Relaxed point defects in AlAs2In (R3m)

Each is one defect in a periodic cell, named by the atoms that it adds and removes. Nearby atoms may have rearranged, and its site needn't be the most stable one. Unless it was free, the lattice is the bulk crystal's, which may come from another functional.

One In vacancy (Al16As32In15, net moment 1.5 μB), relaxed in r2SCAN:
63
Lattice="8.3254 -4.8066 -6.8115 0 9.6133 -6.8115 16.6507 9.6133 -6.8115" pbc="T T T"
In 20.668 9.648 -17.024
In 18.69 13.075 -17.024
As 14.575 6.013 -14.365
As 18.727 6.013 -14.365
As 12.494 9.616 -14.365
As 20.807 9.616 -14.365
As 14.57 13.212 -14.365
As 18.731 13.212 -14.365
As 10.411 6.011 -14.326
As 22.891 6.011 -14.326
As 16.651 9.613 -14.304
As 16.651 16.818 -14.326
Al 8.325 4.807 -13.595
Al 12.506 4.805 -13.599
Al 16.651 4.809 -13.605
Al 20.796 4.805 -13.599
Al 10.414 8.428 -13.599
Al 14.57 8.412 -13.614
Al 18.732 8.412 -13.614
Al 12.49 12.015 -13.605
Al 16.651 12.016 -13.614
Al 14.559 15.607 -13.599
As 16.651 4.792 -11.156
As 12.476 12.024 -11.156
As 8.325 4.807 -11.15
As 12.522 4.778 -11.146
As 20.78 4.778 -11.146
As 14.567 8.41 -11.142
As 18.735 8.41 -11.142
As 10.399 8.455 -11.146
As 16.651 12.02 -11.142
As 14.528 15.607 -11.146
In 12.633 0.035 -10.212
In 14.612 3.462 -10.212
In 6.233 3.599 -10.167
In 10.417 3.599 -10.167
In 8.325 7.222 -10.167
In 16.651 7.197 -10.157
In 14.558 10.822 -10.157
In 6.347 10.923 -10.212
In 10.304 10.923 -10.212
In 8.325 0.014 -10.144
In 4.175 7.203 -10.144
In 12.475 7.203 -10.144
As 8.325 0.026 -7.492
As 6.244 3.605 -7.529
As 10.406 3.605 -7.529
As 4.185 7.197 -7.492
As 8.325 7.21 -7.529
As 12.466 7.197 -7.492
Al 6.237 -1.186 -6.788
Al 4.161 2.402 -6.794
Al 2.092 5.994 -6.788
Al 8.325 2.445 -6.697
Al 6.28 5.987 -6.697
Al 10.371 5.987 -6.697
As 6.252 -1.158 -4.335
As 4.175 2.41 -4.344
As 8.325 2.811 -4.256
As 6.597 5.804 -4.256
As 10.053 5.804 -4.256
As 2.123 5.993 -4.335
In 2.093 1.208 -3.346
